Relaxed structures from a DFT study of an adlayer of atomic Cl on Si-terminated NbSi2(10-12)

They can include metastable forms and reference structures, such as a clean host or a free molecule. Learned potentials proposed many of the starting structures, and made any amorphous part.

A slab (Cl10Nb27Si60), relaxed in rev-vdW-DF2 with the first 45 atoms held:
97
Lattice="14.3393 0 0 -4.658 10.7008 0 0 0 22.5" pbc="T T F"
Si 10.837 1.617 6
Si 6.56 2.243 6.037
Si -0.275 5.184 6
Si 9.787 5.81 6.037
Si 2.952 8.751 6
Si -1.325 9.377 6.037
Si 13.782 0.504 6.487
Si 2.67 4.071 6.487
Si 5.897 7.638 6.487
Nb 8.364 0.541 6.881
Si 4.105 1.081 6.863
Nb 11.592 4.108 6.881
Si 7.332 4.648 6.863
Nb 0.479 7.674 6.881
Si 10.559 8.215 6.863
Nb 0.284 2.986 7.313
Nb 3.511 6.553 7.313
Nb 6.738 10.12 7.313
Nb 1.702 0.082 7.744
Nb 4.929 3.648 7.744
Nb 8.156 7.215 7.744
Si 9.119 3.031 7.763
Si -1.993 6.598 7.763
Si 1.234 10.165 7.763
Si 12.238 1.901 8.138
Si 1.126 5.468 8.138
Si 4.353 9.035 8.138
Si 6.803 2.023 8.588
Si 2.526 2.649 8.626
Si 10.03 5.59 8.588
Si 5.753 6.216 8.626
Si -1.082 9.157 8.588
Si 8.981 9.783 8.626
Si 9.748 0.911 9.076
Si -1.364 4.478 9.076
Si 1.863 8.045 9.076
Nb 4.331 0.947 9.47
Si 0.071 1.487 9.451
Nb 7.558 4.514 9.47
Si 3.298 5.054 9.451
Nb 10.785 8.081 9.47
Si 6.525 8.621 9.451
Nb 10.589 3.393 9.901
Nb -0.523 6.96 9.901
Nb 2.704 10.526 9.901
Nb 11.999 0.49 10.268
Si 5.068 3.405 10.317
Nb 0.899 4.072 10.333
Si 8.324 7.006 10.328
Nb 4.124 7.627 10.291
Si -2.8 10.595 10.358
Si 8.206 2.299 10.696
Si 11.403 5.871 10.688
Si 0.331 9.419 10.724
Si 1.747 6.66 11.133
Si 4.949 10.198 11.136
Si 12.849 3.075 11.193
Si 5.953 5.985 11.202
Si 9.165 9.558 11.233
Si 2.688 2.422 11.252
Si 5.73 1.314 11.72
Si 8.929 4.899 11.744
Si -2.187 8.485 11.807
Nb 0.235 1.361 12.041
Nb 3.58 4.973 11.978
Nb 6.717 8.519 11.991
Si -0.789 5.406 12.053
Si 2.569 8.999 12.145
Si 10.421 1.827 12.155
Nb 6.558 3.781 12.403
Nb 3.378 0.207 12.486
Nb 9.791 7.351 12.453
Nb 7.987 0.8 12.824
Nb 11.168 4.372 12.817
Si 12.191 0.175 12.86
Si 4.408 7.511 12.88
Nb 0.148 7.884 12.852
Si 1.276 4.681 12.978
Si 4.204 2.71 13.146
Si 7.408 6.335 13.126
Si -3.698 9.946 13.276
Si 8.847 3.116 13.484
Si -2.224 6.651 13.514
Si 1.002 10.247 13.522
Si 12.475 2.346 13.803
Si 5.189 9.901 13.755
Si 2.335 6.725 13.887
Cl 0.824 2.844 14.202
Cl 6.519 5.155 14.743
Cl 9.601 8.62 14.747
Cl -2.173 10.591 14.921
Cl 9.87 4.091 15.128
Cl 6.769 0.443 15.16
Cl -1.032 7.403 15.159
Cl 12.452 1.776 15.839
Cl 5.525 9.405 15.776
Cl 2.695 6.344 15.922

A slab (Cl12Nb27Si60), relaxed in rev-vdW-DF2 with the first 45 atoms held:
99
Lattice="14.3393 0 0 -4.658 10.7008 0 0 0 22.5" pbc="T T F"
Si 10.837 1.617 6
Si 6.56 2.243 6.037
Si -0.275 5.184 6
Si 9.787 5.81 6.037
Si 2.952 8.751 6
Si -1.325 9.377 6.037
Si 13.782 0.504 6.487
Si 2.67 4.071 6.487
Si 5.897 7.638 6.487
Nb 8.364 0.541 6.881
Si 4.105 1.081 6.863
Nb 11.592 4.108 6.881
Si 7.332 4.648 6.863
Nb 0.479 7.674 6.881
Si 10.559 8.215 6.863
Nb 0.284 2.986 7.313
Nb 3.511 6.553 7.313
Nb 6.738 10.12 7.313
Nb 1.702 0.082 7.744
Nb 4.929 3.648 7.744
Nb 8.156 7.215 7.744
Si 9.119 3.031 7.763
Si -1.993 6.598 7.763
Si 1.234 10.165 7.763
Si 12.238 1.901 8.138
Si 1.126 5.468 8.138
Si 4.353 9.035 8.138
Si 6.803 2.023 8.588
Si 2.526 2.649 8.626
Si 10.03 5.59 8.588
Si 5.753 6.216 8.626
Si -1.082 9.157 8.588
Si 8.981 9.783 8.626
Si 9.748 0.911 9.076
Si -1.364 4.478 9.076
Si 1.863 8.045 9.076
Nb 4.331 0.947 9.47
Si 0.071 1.487 9.451
Nb 7.558 4.514 9.47
Si 3.298 5.054 9.451
Nb 10.785 8.081 9.47
Si 6.525 8.621 9.451
Nb 10.589 3.393 9.901
Nb -0.523 6.96 9.901
Nb 2.704 10.526 9.901
Nb 12.009 0.495 10.28
Si 5.089 3.435 10.324
Nb 0.896 4.066 10.329
Si 8.331 6.997 10.339
Nb 4.121 7.628 10.277
Si -2.813 10.584 10.345
Si 8.209 2.31 10.7
Si 11.4 5.856 10.69
Si 0.336 9.417 10.695
Si 1.743 6.665 11.137
Si 4.969 10.202 11.125
Si 2.684 2.42 11.237
Si 12.852 3.079 11.198
Si 5.958 5.971 11.21
Si 9.167 9.569 11.286
Si 5.737 1.332 11.726
Si -2.14 8.468 11.738
Si 8.916 4.906 11.839
Nb 0.255 1.382 12.018
Nb 3.553 4.988 11.972
Nb 6.716 8.478 11.983
Si -0.811 5.467 12.066
Si 2.58 8.989 12.11
Si 10.387 1.845 12.197
Nb 3.384 0.208 12.399
Nb 6.58 3.764 12.425
Nb 9.833 7.344 12.441
Nb 7.996 0.799 12.79
Nb 11.217 4.405 12.846
Nb 0.149 7.926 12.84
Si 12.205 0.072 12.873
Si 4.389 7.487 12.868
Si 1.242 4.641 12.952
Si 4.218 2.757 13.088
Si 7.417 6.377 13.273
Si -3.636 9.89 13.276
Si 1.053 10.239 13.467
Si -2.28 6.757 13.618
Si 12.411 2.214 13.732
Si 8.865 3.092 13.686
Si 5.155 9.841 13.74
Si 2.298 6.707 13.885
Cl 0.708 2.892 14.213
Cl 6.255 5.097 14.68
Cl 3.537 1.505 14.753
Cl 8.907 6.95 14.87
Cl 6.793 0.386 15.137
Cl -1.055 7.747 15.125
Cl 11.72 4.994 15.266
Cl -3.894 9.932 15.368
Cl 12.333 1.772 15.777
Cl 8.925 3.232 15.775
Cl 5.452 9.393 15.771
Cl 2.664 6.28 15.909

A slab (Cl12Nb27Si60), relaxed in rev-vdW-DF2 with the first 45 atoms held:
99
Lattice="14.3393 0 0 -4.658 10.7008 0 0 0 22.5" pbc="T T F"
Si 10.837 1.617 6
Si 6.56 2.243 6.037
Si -0.275 5.184 6
Si 9.787 5.81 6.037
Si 2.952 8.751 6
Si -1.325 9.377 6.037
Si 13.782 0.504 6.487
Si 2.67 4.071 6.487
Si 5.897 7.638 6.487
Nb 8.364 0.541 6.881
Si 4.105 1.081 6.863
Nb 11.592 4.108 6.881
Si 7.332 4.648 6.863
Nb 0.479 7.674 6.881
Si 10.559 8.215 6.863
Nb 0.284 2.986 7.313
Nb 3.511 6.553 7.313
Nb 6.738 10.12 7.313
Nb 1.702 0.082 7.744
Nb 4.929 3.648 7.744
Nb 8.156 7.215 7.744
Si 9.119 3.031 7.763
Si -1.993 6.598 7.763
Si 1.234 10.165 7.763
Si 12.238 1.901 8.138
Si 1.126 5.468 8.138
Si 4.353 9.035 8.138
Si 6.803 2.023 8.588
Si 2.526 2.649 8.626
Si 10.03 5.59 8.588
Si 5.753 6.216 8.626
Si -1.082 9.157 8.588
Si 8.981 9.783 8.626
Si 9.748 0.911 9.076
Si -1.364 4.478 9.076
Si 1.863 8.045 9.076
Nb 4.331 0.947 9.47
Si 0.071 1.487 9.451
Nb 7.558 4.514 9.47
Si 3.298 5.054 9.451
Nb 10.785 8.081 9.47
Si 6.525 8.621 9.451
Nb 10.589 3.393 9.901
Nb -0.523 6.96 9.901
Nb 2.704 10.526 9.901
Nb 12.001 0.498 10.269
Si 5.084 3.433 10.32
Nb 0.902 4.069 10.334
Si 8.332 6.989 10.328
Nb 4.125 7.626 10.282
Si -2.807 10.601 10.34
Si 8.207 2.299 10.691
Si 11.402 5.862 10.694
Si 0.341 9.419 10.701
Si 1.747 6.664 11.134
Si 4.96 10.204 11.122
Si 12.853 3.085 11.2
Si 5.96 5.978 11.199
Si 9.166 9.562 11.23
Si 2.688 2.439 11.323
Si 5.712 1.327 11.751
Si 8.964 4.889 11.824
Si -2.173 8.503 11.76
Nb 0.235 1.362 12.03
Nb 3.582 4.99 11.952
Nb 6.713 8.504 11.982
Si -0.779 5.423 12.056
Si 2.566 8.995 12.128
Si 10.387 1.838 12.202
Nb 3.366 0.186 12.434
Nb 6.61 3.773 12.381
Nb 9.806 7.368 12.432
Si 12.18 0.102 12.843
Nb 7.976 0.796 12.783
Nb 0.154 7.909 12.828
Nb 11.226 4.418 12.913
Si 4.403 7.482 12.868
Si 1.29 4.668 12.978
Si 7.433 6.332 13.115
Si 4.264 2.794 13.247
Si -3.673 9.959 13.26
Si -2.226 6.753 13.49
Si 1.006 10.246 13.5
Si 8.881 3.055 13.702
Si 5.14 9.851 13.729
Si 12.443 2.215 13.76
Si 2.319 6.733 13.895
Cl 0.792 2.862 14.193
Cl 6.58 5.15 14.708
Cl 9.673 8.641 14.744
Cl -2.129 10.687 14.872
Cl 6.763 0.401 15.132
Cl -1.055 7.532 15.117
Cl 4.109 2.83 15.342
Cl 11.474 4.805 15.335
Cl 12.481 1.678 15.786
Cl 8.887 2.973 15.796
Cl 5.457 9.418 15.76
Cl 2.672 6.396 15.931

A slab (Cl12Nb27Si60), relaxed in rev-vdW-DF2 with the first 45 atoms held:
99
Lattice="14.3393 0 0 -4.658 10.7008 0 0 0 22.5" pbc="T T F"
Si 10.837 1.617 6
Si 6.56 2.243 6.037
Si -0.275 5.184 6
Si 9.787 5.81 6.037
Si 2.952 8.751 6
Si -1.325 9.377 6.037
Si 13.782 0.504 6.487
Si 2.67 4.071 6.487
Si 5.897 7.638 6.487
Nb 8.364 0.541 6.881
Si 4.105 1.081 6.863
Nb 11.592 4.108 6.881
Si 7.332 4.648 6.863
Nb 0.479 7.674 6.881
Si 10.559 8.215 6.863
Nb 0.284 2.986 7.313
Nb 3.511 6.553 7.313
Nb 6.738 10.12 7.313
Nb 1.702 0.082 7.744
Nb 4.929 3.648 7.744
Nb 8.156 7.215 7.744
Si 9.119 3.031 7.763
Si -1.993 6.598 7.763
Si 1.234 10.165 7.763
Si 12.238 1.901 8.138
Si 1.126 5.468 8.138
Si 4.353 9.035 8.138
Si 6.803 2.023 8.588
Si 2.526 2.649 8.626
Si 10.03 5.59 8.588
Si 5.753 6.216 8.626
Si -1.082 9.157 8.588
Si 8.981 9.783 8.626
Si 9.748 0.911 9.076
Si -1.364 4.478 9.076
Si 1.863 8.045 9.076
Nb 4.331 0.947 9.47
Si 0.071 1.487 9.451
Nb 7.558 4.514 9.47
Si 3.298 5.054 9.451
Nb 10.785 8.081 9.47
Si 6.525 8.621 9.451
Nb 10.589 3.393 9.901
Nb -0.523 6.96 9.901
Nb 2.704 10.526 9.901
Nb 11.992 0.491 10.275
Si 5.081 3.435 10.316
Nb 0.902 4.069 10.335
Si 8.327 7.025 10.312
Nb 4.125 7.635 10.293
Si -2.811 10.599 10.335
Si 8.191 2.265 10.714
Si 11.417 5.865 10.688
Si 0.342 9.419 10.694
Si 1.754 6.657 11.127
Si 12.852 3.078 11.205
Si 5.957 5.99 11.201
Si 9.17 9.574 11.235
Si 4.946 10.206 11.167
Si 2.7 2.444 11.315
Si 8.984 4.979 11.683
Si -2.171 8.502 11.75
Si 5.751 1.333 11.782
Nb 0.239 1.361 12.034
Nb 3.591 4.986 11.953
Nb 6.718 8.509 11.985
Si 10.434 1.824 12.088
Si -0.774 5.401 12.058
Si 2.587 8.99 12.12
Nb 3.372 0.187 12.409
Nb 6.619 3.8 12.358
Nb 9.81 7.381 12.419
Nb 0.157 7.891 12.81
Si 12.178 0.123 12.867
Nb 11.187 4.401 12.895
Si 4.4 7.414 12.879
Nb 8.022 0.804 13.021
Si 1.298 4.646 12.973
Si 7.46 6.328 13.107
Si 4.288 2.803 13.248
Si -3.658 9.962 13.262
Si 8.923 3.201 13.445
Si -2.208 6.729 13.453
Si 0.94 10.198 13.456
Si 12.441 2.243 13.811
Si 5.093 9.669 13.761
Si 2.297 6.691 13.891
Cl 0.814 2.847 14.191
Cl 9.7 8.624 14.738
Cl 6.786 5.084 14.759
Cl -2.095 10.665 14.867
Cl -1.062 7.435 15.121
Cl 6.548 0.228 15.2
Cl 9.039 2.004 15.252
Cl 4.132 2.828 15.343
Cl 10.863 4.771 15.342
Cl 12.557 1.72 15.843
Cl 5.52 9.319 15.79
Cl 2.649 6.385 15.932

A slab (Cl12Nb27Si60), relaxed in rev-vdW-DF2 with the first 45 atoms held:
99
Lattice="14.3393 0 0 -4.658 10.7008 0 0 0 22.5" pbc="T T F"
Si 10.837 1.617 6
Si 6.56 2.243 6.037
Si -0.275 5.184 6
Si 9.787 5.81 6.037
Si 2.952 8.751 6
Si -1.325 9.377 6.037
Si 13.782 0.504 6.487
Si 2.67 4.071 6.487
Si 5.897 7.638 6.487
Nb 8.364 0.541 6.881
Si 4.105 1.081 6.863
Nb 11.592 4.108 6.881
Si 7.332 4.648 6.863
Nb 0.479 7.674 6.881
Si 10.559 8.215 6.863
Nb 0.284 2.986 7.313
Nb 3.511 6.553 7.313
Nb 6.738 10.12 7.313
Nb 1.702 0.082 7.744
Nb 4.929 3.648 7.744
Nb 8.156 7.215 7.744
Si 9.119 3.031 7.763
Si -1.993 6.598 7.763
Si 1.234 10.165 7.763
Si 12.238 1.901 8.138
Si 1.126 5.468 8.138
Si 4.353 9.035 8.138
Si 6.803 2.023 8.588
Si 2.526 2.649 8.626
Si 10.03 5.59 8.588
Si 5.753 6.216 8.626
Si -1.082 9.157 8.588
Si 8.981 9.783 8.626
Si 9.748 0.911 9.076
Si -1.364 4.478 9.076
Si 1.863 8.045 9.076
Nb 4.331 0.947 9.47
Si 0.071 1.487 9.451
Nb 7.558 4.514 9.47
Si 3.298 5.054 9.451
Nb 10.785 8.081 9.47
Si 6.525 8.621 9.451
Nb 10.589 3.393 9.901
Nb -0.523 6.96 9.901
Nb 2.704 10.526 9.901
Nb 12 0.497 10.272
Si 5.082 3.422 10.314
Nb 0.904 4.075 10.34
Si 8.333 7.016 10.315
Nb 4.125 7.633 10.287
Si -2.797 10.605 10.343
Si 8.209 2.27 10.677
Si 11.413 5.866 10.697
Si 0.354 9.428 10.71
Si 1.75 6.676 11.136
Si 4.959 10.202 11.123
Si 12.854 3.095 11.217
Si 5.954 5.991 11.202
Si 9.178 9.578 11.227
Si 2.696 2.429 11.323
Si 8.984 4.955 11.718
Si 5.729 1.32 11.841
Si -2.165 8.51 11.75
Nb 0.242 1.369 12.035
Nb 3.587 4.996 11.953
Nb 6.726 8.508 11.984
Si -0.779 5.413 12.067
Si 10.435 1.808 12.155
Si 2.567 9.034 12.18
Nb 6.636 3.789 12.331
Nb 3.4 0.17 12.429
Nb 9.812 7.388 12.418
Nb 8.038 0.842 12.821
Nb 0.156 7.922 12.819
Si 12.206 0.102 12.857
Si 4.399 7.462 12.872
Nb 11.189 4.43 12.956
Si 1.299 4.66 12.979
Si 7.461 6.322 13.101
Si 4.291 2.813 13.232
Si -3.651 9.975 13.268
Si 8.945 3.122 13.506
Si -2.208 6.767 13.466
Si 5.112 9.773 13.721
Si 1.072 10.248 13.68
Si 12.456 2.237 13.772
Si 2.307 6.724 13.893
Cl 0.817 2.858 14.203
Cl 6.789 5.061 14.731
Cl 9.686 8.636 14.734
Cl -2.112 10.665 14.858
Cl -1.064 7.478 15.132
Cl 8.486 1.983 15.302
Cl 4.194 2.798 15.324
Cl 11.02 4.706 15.393
Cl 12.5 1.687 15.797
Cl 5.45 9.404 15.757
Cl 1.26 10.335 15.766
Cl 2.655 6.367 15.924

A slab (Cl14Nb27Si60), relaxed in rev-vdW-DF2 with the first 45 atoms held:
101
Lattice="14.3393 0 0 -4.658 10.7008 0 0 0 22.5" pbc="T T F"
Si 10.837 1.617 6
Si 6.56 2.243 6.037
Si -0.275 5.184 6
Si 9.787 5.81 6.037
Si 2.952 8.751 6
Si -1.325 9.377 6.037
Si 13.782 0.504 6.487
Si 2.67 4.071 6.487
Si 5.897 7.638 6.487
Nb 8.364 0.541 6.881
Si 4.105 1.081 6.863
Nb 11.592 4.108 6.881
Si 7.332 4.648 6.863
Nb 0.479 7.674 6.881
Si 10.559 8.215 6.863
Nb 0.284 2.986 7.313
Nb 3.511 6.553 7.313
Nb 6.738 10.12 7.313
Nb 1.702 0.082 7.744
Nb 4.929 3.648 7.744
Nb 8.156 7.215 7.744
Si 9.119 3.031 7.763
Si -1.993 6.598 7.763
Si 1.234 10.165 7.763
Si 12.238 1.901 8.138
Si 1.126 5.468 8.138
Si 4.353 9.035 8.138
Si 6.803 2.023 8.588
Si 2.526 2.649 8.626
Si 10.03 5.59 8.588
Si 5.753 6.216 8.626
Si -1.082 9.157 8.588
Si 8.981 9.783 8.626
Si 9.748 0.911 9.076
Si -1.364 4.478 9.076
Si 1.863 8.045 9.076
Nb 4.331 0.947 9.47
Si 0.071 1.487 9.451
Nb 7.558 4.514 9.47
Si 3.298 5.054 9.451
Nb 10.785 8.081 9.47
Si 6.525 8.621 9.451
Nb 10.589 3.393 9.901
Nb -0.523 6.96 9.901
Nb 2.704 10.526 9.901
Nb 11.991 0.485 10.301
Si 5.098 3.455 10.297
Nb 0.894 4.058 10.341
Si 8.322 6.999 10.316
Nb 4.116 7.631 10.29
Si -2.796 10.519 10.345
Si 8.194 2.308 10.67
Si 11.415 5.88 10.745
Si 0.341 9.391 10.7
Si 1.742 6.641 11.141
Si 9.209 9.588 11.085
Si 2.627 2.343 11.185
Si 12.857 3.083 11.213
Si 5.989 6.053 11.213
Si 4.991 10.218 11.155
Si 5.773 1.283 11.676
Si -2.142 8.423 11.745
Si 8.943 4.896 11.764
Nb 6.78 8.532 12.012
Nb 0.27 1.296 12.066
Si 10.271 1.908 12.08
Nb 3.609 4.988 12.07
Si -0.787 5.422 12.064
Si 2.577 9.051 12.203
Nb 3.405 0.16 12.395
Nb 6.534 3.789 12.37
Nb 9.739 7.414 12.412
Nb 7.982 0.869 12.797
Si 4.218 2.627 12.946
Si 1.282 4.441 12.928
Nb 11.191 4.389 12.867
Si 4.375 7.53 12.867
Nb 0.157 7.976 12.9
Si 12.3 1.674 13.117
Si 7.458 6.303 13.238
Si -3.533 9.749 13.343
Si 8.816 3.22 13.645
Si 8.36 9.908 13.598
Si 1.049 10.307 13.615
Si 5.067 9.813 13.74
Si 2.256 6.626 13.812
Cl 0.722 2.779 14.212
Si -1.44 6.354 14.167
Cl 5.035 4.594 14.296
Cl 10.619 6.322 14.563
Cl 3.567 1.579 14.72
Cl 11.942 2.843 14.931
Cl 6.789 0.844 15.093
Cl 7.319 6.528 15.325
Cl 0.526 8.864 15.34
Cl -2.817 9.518 15.329
Cl 8.777 3.503 15.729
Cl 8.273 10.159 15.689
Cl 2.633 6.223 15.835
Cl 4.964 9.355 15.79
Cl -0.879 5.592 16.017

A slab (Cl14Nb27Si60), relaxed in rev-vdW-DF2 with the first 45 atoms held:
101
Lattice="14.3393 0 0 -4.658 10.7008 0 0 0 22.5" pbc="T T F"
Si 10.837 1.617 6
Si 6.56 2.243 6.037
Si -0.275 5.184 6
Si 9.787 5.81 6.037
Si 2.952 8.751 6
Si -1.325 9.377 6.037
Si 13.782 0.504 6.487
Si 2.67 4.071 6.487
Si 5.897 7.638 6.487
Nb 8.364 0.541 6.881
Si 4.105 1.081 6.863
Nb 11.592 4.108 6.881
Si 7.332 4.648 6.863
Nb 0.479 7.674 6.881
Si 10.559 8.215 6.863
Nb 0.284 2.986 7.313
Nb 3.511 6.553 7.313
Nb 6.738 10.12 7.313
Nb 1.702 0.082 7.744
Nb 4.929 3.648 7.744
Nb 8.156 7.215 7.744
Si 9.119 3.031 7.763
Si -1.993 6.598 7.763
Si 1.234 10.165 7.763
Si 12.238 1.901 8.138
Si 1.126 5.468 8.138
Si 4.353 9.035 8.138
Si 6.803 2.023 8.588
Si 2.526 2.649 8.626
Si 10.03 5.59 8.588
Si 5.753 6.216 8.626
Si -1.082 9.157 8.588
Si 8.981 9.783 8.626
Si 9.748 0.911 9.076
Si -1.364 4.478 9.076
Si 1.863 8.045 9.076
Nb 4.331 0.947 9.47
Si 0.071 1.487 9.451
Nb 7.558 4.514 9.47
Si 3.298 5.054 9.451
Nb 10.785 8.081 9.47
Si 6.525 8.621 9.451
Nb 10.589 3.393 9.901
Nb -0.523 6.96 9.901
Nb 2.704 10.526 9.901
Nb 12.005 0.491 10.277
Nb 0.888 4.079 10.304
Si 8.328 7.002 10.322
Nb 4.13 7.595 10.288
Si -2.778 10.592 10.344
Si 5.093 3.449 10.368
Si 8.224 2.281 10.679
Si 11.413 5.846 10.723
Si 0.313 9.422 10.697
Si 12.867 3.13 11.233
Si 5.99 5.97 11.226
Si 1.721 6.652 11.212
Si 9.196 9.552 11.198
Si 4.952 10.217 11.225
Si 2.611 2.455 11.317
Si 5.714 1.324 11.683
Si 9 4.936 11.71
Si -2.15 8.495 11.663
Nb 0.225 1.359 12.046
Nb 3.551 5.002 11.992
Si -0.783 5.455 12.019
Nb 6.766 8.52 11.974
Si 10.487 1.826 12.084
Si 2.473 9.029 12.114
Nb 3.403 0.188 12.436
Nb 9.833 7.371 12.424
Nb 6.599 3.723 12.56
Si 12.265 0.232 12.81
Nb 7.954 0.894 12.813
Nb 0.036 7.962 12.836
Si 4.436 7.989 12.838
Nb 11.241 4.402 13.004
Si 4.184 2.764 13.085
Si 7.538 6.393 13.116
Si -3.671 9.907 13.132
Si 1.26 5.015 13.189
Si 8.974 3.15 13.332
Si -2.235 6.849 13.621
Si 1.12 10.197 13.668
Si 12.593 2.288 13.884
Si 0.726 2.937 14.039
Cl 4.016 6.351 14.164
Si 6.18 9.336 14.247
Cl 3.51 1.468 14.746
Cl 6.73 2.199 14.714
Cl 9.68 8.774 14.726
Cl 6.83 5.334 14.822
Cl 1.063 6.586 14.801
Cl 4.608 10.683 14.908
Cl -1.486 8.444 15.002
Cl 9.739 3.846 15.17
Cl -1.926 5.322 15.227
Cl 1.375 9.953 15.755
Cl 12.306 1.622 15.89
Cl 0.96 3.005 16.111
Cl 6.648 8.644 16.136

A slab (Cl14Nb27Si60), relaxed in rev-vdW-DF2 with the first 45 atoms held:
101
Lattice="14.3393 0 0 -4.658 10.7008 0 0 0 22.5" pbc="T T F"
Si 10.837 1.617 6
Si 6.56 2.243 6.037
Si -0.275 5.184 6
Si 9.787 5.81 6.037
Si 2.952 8.751 6
Si -1.325 9.377 6.037
Si 13.782 0.504 6.487
Si 2.67 4.071 6.487
Si 5.897 7.638 6.487
Nb 8.364 0.541 6.881
Si 4.105 1.081 6.863
Nb 11.592 4.108 6.881
Si 7.332 4.648 6.863
Nb 0.479 7.674 6.881
Si 10.559 8.215 6.863
Nb 0.284 2.986 7.313
Nb 3.511 6.553 7.313
Nb 6.738 10.12 7.313
Nb 1.702 0.082 7.744
Nb 4.929 3.648 7.744
Nb 8.156 7.215 7.744
Si 9.119 3.031 7.763
Si -1.993 6.598 7.763
Si 1.234 10.165 7.763
Si 12.238 1.901 8.138
Si 1.126 5.468 8.138
Si 4.353 9.035 8.138
Si 6.803 2.023 8.588
Si 2.526 2.649 8.626
Si 10.03 5.59 8.588
Si 5.753 6.216 8.626
Si -1.082 9.157 8.588
Si 8.981 9.783 8.626
Si 9.748 0.911 9.076
Si -1.364 4.478 9.076
Si 1.863 8.045 9.076
Nb 4.331 0.947 9.47
Si 0.071 1.487 9.451
Nb 7.558 4.514 9.47
Si 3.298 5.054 9.451
Nb 10.785 8.081 9.47
Si 6.525 8.621 9.451
Nb 10.589 3.393 9.901
Nb -0.523 6.96 9.901
Nb 2.704 10.526 9.901
Nb 11.991 0.48 10.299
Si 5.093 3.437 10.312
Nb 0.896 4.05 10.343
Si 8.325 6.994 10.312
Nb 4.115 7.631 10.281
Si -2.784 10.536 10.349
Si 8.18 2.308 10.676
Si 11.414 5.885 10.748
Si 0.343 9.402 10.705
Si 1.728 6.665 11.149
Si 9.22 9.596 11.081
Si 4.998 10.211 11.147
Si 2.703 2.397 11.244
Si 12.859 3.08 11.203
Si 5.938 6.013 11.254
Si 5.709 1.351 11.749
Si 8.937 4.896 11.784
Si -2.138 8.44 11.765
Nb 3.546 4.963 11.95
Nb 6.786 8.518 12.003
Nb 0.294 1.306 12.058
Si 10.281 1.899 12.077
Si -0.787 5.411 12.064
Si 2.608 9.02 12.201
Nb 3.403 0.185 12.406
Nb 6.572 3.771 12.399
Nb 9.721 7.421 12.419
Nb 7.985 0.843 12.785
Si 1.267 4.447 12.937
Nb 11.199 4.388 12.86
Si 4.408 7.414 12.865
Nb 0.174 7.973 12.915
Si 12.32 1.669 13.105
Si 4.256 2.845 13.219
Si 7.42 6.289 13.247
Si -3.527 9.752 13.356
Si 8.859 3.176 13.649
Si 8.356 9.906 13.588
Si 1.052 10.291 13.581
Si 5.014 9.729 13.719
Si 2.287 6.544 13.819
Cl 0.738 2.78 14.214
Si -1.459 6.362 14.152
Cl 10.6 6.309 14.559
Cl 3.487 1.45 14.722
Cl 5.658 3.793 14.809
Cl 11.984 2.837 14.917
Cl 6.821 0.713 15.088
Cl 7.247 6.509 15.322
Cl -2.857 9.473 15.349
Cl 0.507 8.761 15.359
Cl 8.876 3.454 15.731
Cl 8.235 10.15 15.677
Cl 2.722 6.081 15.813
Cl 4.923 9.276 15.768
Cl -0.889 5.601 15.999

A slab (Cl14Nb27Si60), relaxed in rev-vdW-DF2 with the first 45 atoms held:
101
Lattice="14.3393 0 0 -4.658 10.7008 0 0 0 22.5" pbc="T T F"
Si 10.837 1.617 6
Si 6.56 2.243 6.037
Si -0.275 5.184 6
Si 9.787 5.81 6.037
Si 2.952 8.751 6
Si -1.325 9.377 6.037
Si 13.782 0.504 6.487
Si 2.67 4.071 6.487
Si 5.897 7.638 6.487
Nb 8.364 0.541 6.881
Si 4.105 1.081 6.863
Nb 11.592 4.108 6.881
Si 7.332 4.648 6.863
Nb 0.479 7.674 6.881
Si 10.559 8.215 6.863
Nb 0.284 2.986 7.313
Nb 3.511 6.553 7.313
Nb 6.738 10.12 7.313
Nb 1.702 0.082 7.744
Nb 4.929 3.648 7.744
Nb 8.156 7.215 7.744
Si 9.119 3.031 7.763
Si -1.993 6.598 7.763
Si 1.234 10.165 7.763
Si 12.238 1.901 8.138
Si 1.126 5.468 8.138
Si 4.353 9.035 8.138
Si 6.803 2.023 8.588
Si 2.526 2.649 8.626
Si 10.03 5.59 8.588
Si 5.753 6.216 8.626
Si -1.082 9.157 8.588
Si 8.981 9.783 8.626
Si 9.748 0.911 9.076
Si -1.364 4.478 9.076
Si 1.863 8.045 9.076
Nb 4.331 0.947 9.47
Si 0.071 1.487 9.451
Nb 7.558 4.514 9.47
Si 3.298 5.054 9.451
Nb 10.785 8.081 9.47
Si 6.525 8.621 9.451
Nb 10.589 3.393 9.901
Nb -0.523 6.96 9.901
Nb 2.704 10.526 9.901
Nb 12.005 0.472 10.324
Si 5.102 3.451 10.339
Nb 0.886 4.068 10.323
Si 8.318 6.985 10.318
Nb 4.114 7.639 10.305
Si -2.828 10.582 10.326
Si 8.198 2.285 10.727
Si 11.405 5.857 10.683
Si 0.294 9.429 10.677
Si 5.933 5.978 11.118
Si 1.776 6.673 11.147
Si 2.723 2.461 11.244
Si 12.842 3.078 11.226
Si 9.186 9.538 11.234
Si 4.973 10.226 11.189
Si 8.971 4.856 11.705
Si -2.154 8.476 11.739
Si 5.676 1.367 11.775
Nb 0.303 1.387 11.98
Nb 3.576 4.997 12.006
Nb 6.716 8.414 12.017
Si 2.448 9.011 12.021
Si -0.848 5.486 12.085
Si 10.359 1.877 12.192
Nb 3.331 0.219 12.374
Nb 9.808 7.313 12.435
Nb 6.606 3.766 12.476
Nb 11.206 4.43 12.847
Nb 0.135 7.921 12.818
Si 12.373 0.476 12.856
Nb 7.951 0.819 12.884
Si 1.224 4.679 12.913
Si 7.466 6.187 13.141
Si 4.462 9.019 13.209
Si 4.227 2.859 13.277
Si -3.655 9.878 13.263
Si 0.925 10.247 13.436
Si 4.923 6.71 13.59
Si 8.879 3.157 13.728
Si -2.302 6.778 13.668
Si 2.281 6.707 13.883
Si 12.439 2.49 13.978
Cl 0.586 2.922 14.215
Cl 7.516 9.51 14.222
Cl 3.281 1.442 14.693
Cl 8.796 6.669 14.819
Cl 5.701 3.548 14.915
Cl 4.663 10.438 14.879
Cl -0.999 7.778 15.117
Cl 6.392 0.464 15.164
Cl 11.601 5.187 15.323
Cl -3.755 9.861 15.378
Cl 5.412 6.788 15.66
Cl 8.944 3.2 15.828
Cl 2.171 6.084 15.904
Cl 12.375 1.893 15.979
